Relaxed surfaces of CrGaS3 (P31c)

Miller indices refer to the conventional cell with roughly a = 9.4 Å, c = 18.0 Å. A slab's termination, or an adsorbate's site, needn't be the most stable one. Unless it was free, the lattice is the bulk crystal's, which may come from another functional.

A (0001) slab (14 Cr, 14 Ga and 42 S atoms, net moment 41.8 μB), relaxed in r2SCAN+rVV10 with the first 28 atoms held:
70
Lattice="9.4346 0 0 -4.7173 8.1706 0 0 0 29.1096" pbc="T T F"
Cr 0 0 11.714
Cr 6.058 1.163 11.721
Cr 2.696 2.343 11.721
Cr -0.679 3.504 11.731
Cr 5.398 4.664 11.721
Cr 2.022 5.831 11.731
Cr -1.344 7.007 11.731
S 2.02 0.408 12.919
S 8.071 1.545 12.919
S 4.717 2.724 12.94
S 1.341 3.89 12.944
S -2.019 5.064 12.944
S 4.061 6.217 12.919
S 0.678 7.387 12.944
S 5.392 0.787 16.185
S -0.66 1.951 16.212
S 2.703 3.108 16.185
S 6.057 4.276 16.185
S 0 5.447 16.166
S 3.358 6.624 16.212
S -2.698 7.766 16.212
Ga 7.407 0.401 17.219
Ga 1.361 1.555 17.219
Ga 4.717 2.724 17.218
Ga -1.349 3.902 17.204
Ga 2.012 5.051 17.204
Ga 5.384 6.215 17.219
Ga -0.663 7.388 17.204
S 2.021 0.391 7.135
S 8.085 1.555 7.135
S 4.717 2.724 7.132
S 1.347 3.892 7.135
S -2.02 5.058 7.135
S 4.046 6.225 7.135
S 0.673 7.391 7.135
Ga 4.044 0.778 8.182
Ga 0.672 1.947 8.183
Ga 6.738 3.113 8.182
Ga 3.369 4.279 8.182
Ga 0 5.447 8.189
Ga -3.367 6.615 8.183
Ga 2.695 7.779 8.183
S 4.038 0.78 10.381
S 0.672 1.952 10.383
S 6.74 3.107 10.381
S 3.374 4.283 10.381
S 0 5.447 10.39
S -3.363 6.613 10.383
S 2.691 7.777 10.383
S 7.411 0.395 19.419
S 1.354 1.555 19.419
S 4.717 2.724 19.418
S -1.349 3.895 19.407
S 2.019 5.055 19.407
S 5.387 6.22 19.419
S -0.67 7.391 19.407
Cr 0 0 20.755
Cr 3.371 1.166 20.757
Cr 6.739 2.337 20.757
Cr 0.675 3.503 20.752
Cr 4.041 4.668 20.757
Cr -2.021 5.835 20.752
Cr 1.347 7.004 20.752
S 5.393 0.778 21.947
S -0.672 1.948 21.944
S 2.694 3.111 21.947
S 6.065 4.282 21.947
S 0 5.447 21.943
S 3.367 6.615 21.944
S -2.695 7.779 21.944

A (10-10) slab (28 Cr, 28 Ga and 84 S atoms, net moment 80 μB), relaxed in r2SCAN+rVV10 with the first 78 atoms held:
140
Lattice="9.4346 0 0 0 18.0522 0 0 0 32.1957" pbc="T T F"
Ga 3.368 1.015 11.83
S 3.372 3.23 11.819
S 6.057 9.021 11.822
S 6.058 14.806 11.817
S 1.341 5.78 12.208
Ga 8.086 10.041 12.195
S 8.09 12.256 12.206
S 1.34 18.047 12.203
Cr 8.756 4.567 12.594
Cr 0.681 13.584 12.592
Ga 6.729 1.015 12.978
S 6.737 3.23 12.987
S 2.703 9.021 12.99
S 2.698 14.806 12.992
S 4.717 5.776 13.374
Ga 4.717 10.054 13.374
S 4.717 12.27 13.374
S 4.717 18.029 13.374
Cr 2.696 4.558 13.755
Cr 6.74 13.593 13.758
Ga 0.666 1.029 14.142
S 0.669 3.241 14.142
S 8.775 9.048 14.147
S 8.778 14.781 14.144
Ga 1.361 10.056 14.543
S 1.359 12.267 14.541
S 8.075 0.022 14.551
S 8.071 5.755 14.552
Cr 6.058 4.558 14.935
Cr 3.374 13.593 14.934
Ga 4.054 1.015 15.315
S 4.043 3.23 15.317
S 5.392 9.021 15.311
S 5.396 14.806 15.315
S 2.019 0.022 15.694
S 2.02 5.755 15.69
Ga 7.407 10.056 15.697
S 7.407 12.267 15.7
Cr 0 4.55 16.098
Cr 0 13.576 16.098
Ga 7.407 1.029 16.499
S 7.407 3.241 16.496
S 2.019 9.048 16.502
S 2.02 14.781 16.506
S 5.396 5.78 16.881
Ga 4.054 10.041 16.881
S 4.043 12.256 16.879
S 5.392 18.047 16.885
Cr 3.374 4.567 17.262
Cr 6.058 13.584 17.261
S 8.075 9.048 17.644
S 8.071 14.781 17.643
Ga 1.361 1.029 17.653
S 1.359 3.241 17.655
S 8.775 0.022 18.049
S 8.778 5.755 18.052
Ga 0.666 10.056 18.054
S 0.669 12.267 18.053
Cr 6.74 4.567 18.438
Cr 2.696 13.584 18.441
Ga 4.717 1.028 18.821
S 4.717 3.244 18.821
S 4.717 9.002 18.821
S 4.717 14.802 18.821
S 2.698 5.78 19.204
Ga 6.729 10.041 19.217
S 6.737 12.256 19.208
S 2.703 18.047 19.205
Cr 0.681 4.558 19.604
Cr 8.756 13.593 19.602
Ga 8.086 1.015 20
S 8.09 3.23 19.989
S 1.34 9.021 19.993
S 1.341 14.806 19.987
S 6.058 5.78 20.379
Ga 3.368 10.041 20.366
S 3.372 12.256 20.377
S 6.057 18.047 20.374
S 0.668 9.322 6.923
S 2.794 12.552 7.367
Ga 2.307 10.461 7.733
S 6.683 9.196 8.08
Cr 4.65 13.674 8.383
S 6.526 14.755 8.402
Ga 8.675 10.11 8.484
S 0.603 5.409 8.621
S 8.817 12.353 8.638
S 6.309 3.472 9.157
S 3.331 9.156 9.339
Cr 1.389 13.434 9.254
Cr 8.363 4.47 9.612
S 3.955 0.525 9.701
Ga 5.472 9.949 9.734
S 3.241 14.872 9.657
Ga 0.319 0.479 9.891
Ga 5.945 1.409 9.867
S 3.87 5.645 9.945
S 5.403 12.226 9.982
Cr 7.424 13.571 10.235
Cr 1.91 4.588 10.373
S 9.37 9.066 10.57
S 0.021 14.775 10.614
S 0.073 3.049 10.811
S 7.386 0.138 10.988
Ga 1.969 9.937 11.012
S 7.412 5.827 11.104
S 2.049 12.207 11.095
Cr 5.336 4.575 11.372
Cr 4.049 13.592 11.518
Cr 4.049 4.566 20.677
Cr 5.336 13.601 20.824
S 2.049 3.181 21.1
S 7.412 14.853 21.092
Ga 1.969 0.911 21.183
S 7.386 9.164 21.207
S 0.073 12.075 21.385
S 9.37 0.04 21.626
S 0.021 5.749 21.582
Cr 1.91 13.614 21.823
Cr 7.424 4.545 21.961
S 5.403 3.2 22.214
Ga 0.319 9.505 22.304
Ga 5.945 10.435 22.329
S 3.87 14.671 22.251
Ga 5.472 0.923 22.462
S 3.241 5.846 22.539
S 3.955 9.552 22.495
Cr 8.363 13.496 22.584
S 3.331 0.13 22.857
Cr 1.389 4.408 22.942
S 6.309 12.498 23.039
S 8.817 3.327 23.558
S 0.603 14.435 23.575
Ga 8.675 1.084 23.712
Cr 4.65 4.648 23.812
S 6.526 5.729 23.794
S 6.683 0.17 24.116
Ga 2.307 1.435 24.462
S 2.794 3.526 24.829
S 0.668 0.296 25.273

A (10-12) slab (28 Cr, 28 Ga and 84 S atoms, net moment 82 μB), relaxed in r2SCAN+rVV10 with the first 90 atoms held:
140
Lattice="9.4346 0 0 0 24.3498 0 0 0 30.8295" pbc="T T F"
S 6.736 19.154 11.452
S 2.02 23.349 11.598
Ga 8.771 20.144 11.837
S 2.698 2.2 11.861
S 4.717 10.924 11.894
S 2.019 6.437 12.051
Ga 7.407 7.724 12.13
Cr 4.038 0.254 12.204
Cr 0.681 12.424 12.196
S 0.674 18.335 12.317
S 6.058 13.85 12.441
S 5.386 22.582 12.462
S 6.058 1.412 12.732
Ga 2.69 19.361 12.725
S 1.359 10.14 12.757
S 8.075 5.67 12.898
Ga 4.054 6.919 12.998
Cr 6.74 11.648 13.067
Cr 7.413 23.818 13.058
S 4.058 17.574 13.197
S 2.698 13.061 13.312
S 8.76 21.785 13.325
S 0 0.627 13.594
S 7.407 9.362 13.616
Ga 6.078 18.586 13.58
S 4.717 4.846 13.74
Ga 0.666 6.142 13.877
Cr 3.374 10.859 13.939
Cr 1.34 23.026 13.933
S 7.42 16.778 14.037
S 8.778 12.269 14.15
S 2.689 21.002 14.207
Ga 0 17.801 14.446
S 4.043 8.562 14.483
S 3.354 24.17 14.453
S 1.34 4.074 14.621
Ga 6.729 5.35 14.73
Cr 0 10.065 14.79
Cr 4.717 22.24 14.79
S 1.34 15.994 14.903
S 5.396 11.502 15.035
S 6.076 20.225 15.066
Ga 3.368 17 15.311
S 6.738 23.407 15.296
S 0.669 7.782 15.361
S 7.42 3.29 15.487
Ga 3.368 4.58 15.582
Cr 6.058 9.29 15.658
Cr 8.091 21.472 15.665
S 4.717 15.194 15.759
S 2.02 10.684 15.901
S 0 19.444 15.932
S 6.737 6.999 16.21
Ga 6.729 16.229 16.162
S 0.678 22.626 16.196
S 4.058 2.534 16.362
Ga 0 3.798 16.465
Cr 2.696 8.498 16.532
Cr 2.022 20.682 16.536
S 8.071 9.921 16.744
S 8.075 14.438 16.662
S 3.372 18.65 16.789
Ga 0.666 15.459 17.034
S 4.061 21.822 17.047
S 3.372 6.215 17.076
S 0.674 1.733 17.207
Ga 6.078 3.015 17.332
Cr 8.756 7.726 17.399
Cr 5.398 19.893 17.394
S 2.019 13.671 17.509
S 4.717 9.146 17.632
S 6.737 17.866 17.655
Ga 4.054 14.661 17.894
S 7.415 21.067 17.918
S 0 5.441 17.952
S 6.736 0.953 18.108
Ga 2.69 2.241 18.187
Cr 5.398 6.94 18.253
Cr 8.756 19.121 18.261
S 5.392 12.851 18.374
S 1.341 8.366 18.499
S 0.669 17.098 18.519
S 6.076 4.656 18.815
Ga 7.407 13.877 18.782
S 1.341 20.279 18.789
S 3.358 0.187 18.955
Ga 8.771 1.435 19.055
Cr 2.022 6.165 19.124
Cr 2.696 18.335 19.116
S 7.415 7.578 19.37
S 8.681 23.6 7.239
Ga 5.019 23.597 7.498
S 0.013 10.761 7.743
S 2.672 22.436 7.979
Ga 1.223 24.141 8.024
S 6.039 9.888 8.497
S 6.077 21.513 8.774
S 1.586 1.763 8.891
Ga 1.635 11.12 9.119
Ga 8.048 22.56 9.108
S 2.657 9.05 9.433
Ga 8.022 10.305 9.431
S 5.374 3.548 9.723
S 0.004 20.769 9.734
S 4.826 0.333 9.855
Cr 3.681 2.203 9.864
Ga 2.068 21.747 10.041
Ga 4.803 9.398 10.227
S 2.155 12.935 10.189
S 8.715 8.112 10.289
Cr 6.651 1.789 10.582
S 3.39 19.941 10.595
S 8.068 24.153 10.74
S 8.601 2.85 10.929
Ga 5.43 21.011 10.861
S 8.13 11.87 11.033
S 5.362 7.307 11.156
Ga 1.309 8.493 11.213
Cr 0.615 1.079 11.287
Cr 4.15 13.118 11.603
S 4.07 16.296 19.446
S 2.678 3.883 19.697
S 4.76 19.397 19.658
Ga 5.152 1.082 19.808
Cr 6.078 17.426 19.793
Cr 8.093 5.448 19.963
S 4.049 6.789 20.209
S 7.596 15.38 20.421
S 8.873 3.182 20.452
S 7.95 18.734 20.494
Cr 9.362 16.983 20.649
Cr 4.672 4.59 20.889
S 0.642 6.202 21.045
S 1.811 17.875 21.275
S 5.448 2.214 21.643
Cr 1.319 4.134 21.731
S 6.704 5.313 21.918
Cr 7.541 3.25 22.307
S 3.246 4.572 22.709
S 9.385 3.687 23.481

A (10-11) slab (28 Cr, 28 Ga and 84 S atoms, net moment 80 μB), relaxed in r2SCAN+rVV10 with the first 84 atoms held:
140
Lattice="9.4346 0 0 4.7173 19.8151 0 0 0 31.7084" pbc="T T F"
Ga 4.717 16.26 11.445
Cr 8.091 0.312 11.484
S 10.109 5.174 11.542
S 0.678 1.574 11.637
S 7.415 11.4 11.815
Cr 11.457 9.98 12.013
S 6.076 8.449 12.18
Ga 2.69 5.957 12.321
S 6.057 14.679 12.433
S 4.717 18.278 12.359
Ga 8.086 15.761 12.514
S 6.736 4.707 12.639
Cr 6.74 19.642 12.555
S 4.061 1.068 12.693
S 4.061 10.903 12.855
Cr 8.091 9.495 13.085
S 2.689 7.971 13.235
Ga 8.771 5.456 13.393
S 8.09 17.784 13.417
S 9.435 14.178 13.493
Ga 11.447 15.288 13.56
Cr 10.116 19.153 13.613
S 3.358 4.236 13.68
S 7.415 0.616 13.753
S 10.113 10.443 13.931
Cr 4.717 8.999 14.138
S 8.76 7.475 14.305
Ga 5.384 4.985 14.468
S 11.454 17.302 14.482
S 3.358 13.735 14.584
Ga 5.384 14.821 14.626
S 9.435 3.709 14.733
Cr 13.473 18.683 14.675
S 1.341 0.131 14.823
S 6.738 9.929 15.007
Cr 10.775 8.527 15.201
S 5.386 7.001 15.38
Ga 2.012 4.492 15.522
S 5.386 16.836 15.539
S 6.736 13.264 15.624
Ga 8.771 14.324 15.689
Cr 7.413 18.195 15.728
S 6.057 3.244 15.808
S 9.435 19.462 15.884
S 3.354 9.46 16.043
Cr 7.413 8.04 16.276
S 2.02 6.514 16.428
Ga 8.086 4.019 16.568
S 8.76 16.342 16.604
S 10.109 12.748 16.699
Ga 12.125 13.849 16.773
Cr 10.775 17.709 16.803
S 2.703 2.762 16.872
S 12.788 18.957 16.949
S 9.435 8.993 17.125
Cr 4.038 7.57 17.337
S 8.09 6.032 17.492
Ga 4.717 3.545 17.648
S 12.124 15.866 17.683
S 4.058 12.293 17.77
Ga 6.078 13.374 17.825
S 8.775 2.309 17.937
Cr 4.717 17.222 17.86
S 6.738 18.488 17.984
S 6.058 8.516 18.188
Cr 10.116 7.083 18.39
S 4.717 5.563 18.562
Ga 1.361 3.064 18.713
S 6.076 15.388 18.739
S 7.42 11.791 18.813
Ga 9.435 12.891 18.889
Cr 8.091 16.758 18.927
S 5.392 1.805 18.986
S 10.113 18.02 19.08
S 2.698 8.031 19.259
Cr 6.74 6.611 19.457
S 1.359 5.08 19.623
Ga 7.407 2.588 19.764
S 9.435 14.909 19.802
S 10.774 11.31 19.877
Ga 3.368 12.392 19.957
Cr 11.457 16.273 19.998
S 2.019 1.338 20.083
S 13.495 17.514 20.136
S 7.967 17.667 7.097
S 4.709 7.415 7.213
Ga 4.345 17.664 7.359
Ga 9.951 18.413 7.667
S 5.607 0.749 7.875
S 11.4 16.772 8.122
S 9.368 2.725 8.177
S 10.74 6.887 8.212
Ga 6.356 8.138 8.394
Cr 7.687 1.463 8.689
S 6.835 10.194 8.897
Ga 3.293 7.551 8.968
Ga 7.343 17.221 9.197
S 13.558 19.493 9.224
S 5.364 16.15 9.261
S 7.386 6.304 9.365
Cr 1.234 1.272 9.472
S 3.176 2.403 9.489
Ga 9.532 6.875 10.029
S 3.428 9.529 10.034
Cr 8.8 10.798 10.165
S 7.377 19.259 10.238
S 8.753 15.719 10.316
Ga 10.816 16.749 10.303
Cr 4.636 0.828 10.358
S 4 5.759 10.457
S 6.729 2.058 10.607
S 10.647 11.802 10.74
Cr 5.428 10.304 10.998
Ga 6.029 6.386 11.219
S 9.466 8.854 11.167
S 10.764 18.776 11.26
S 12.13 15.181 11.371
S 8.765 7.541 20.315
Cr 3.397 6.15 20.438
S 7.386 4.663 20.677
Ga 6.419 12.267 20.867
S 12.835 14.46 20.911
Cr 5.385 15.711 20.895
S 4.72 10.983 21.126
S 7.272 17.184 21.138
Ga 4.385 1.257 21.289
S 5.351 7.197 21.286
S 8.012 1.285 21.495
S 4.128 4.034 21.477
Ga 0.608 2.087 21.641
Cr 9.369 5.641 21.636
Cr 8.67 15.556 21.836
S 6.829 14.04 22.108
S 10.572 16.554 22.185
S 2.025 6.692 22.336
Cr 5.906 5.338 22.487
S 0.934 3.693 23.143
Cr 2.944 4.843 23.127
S 7.871 6.013 23.355
S 4.598 5.322 24.42
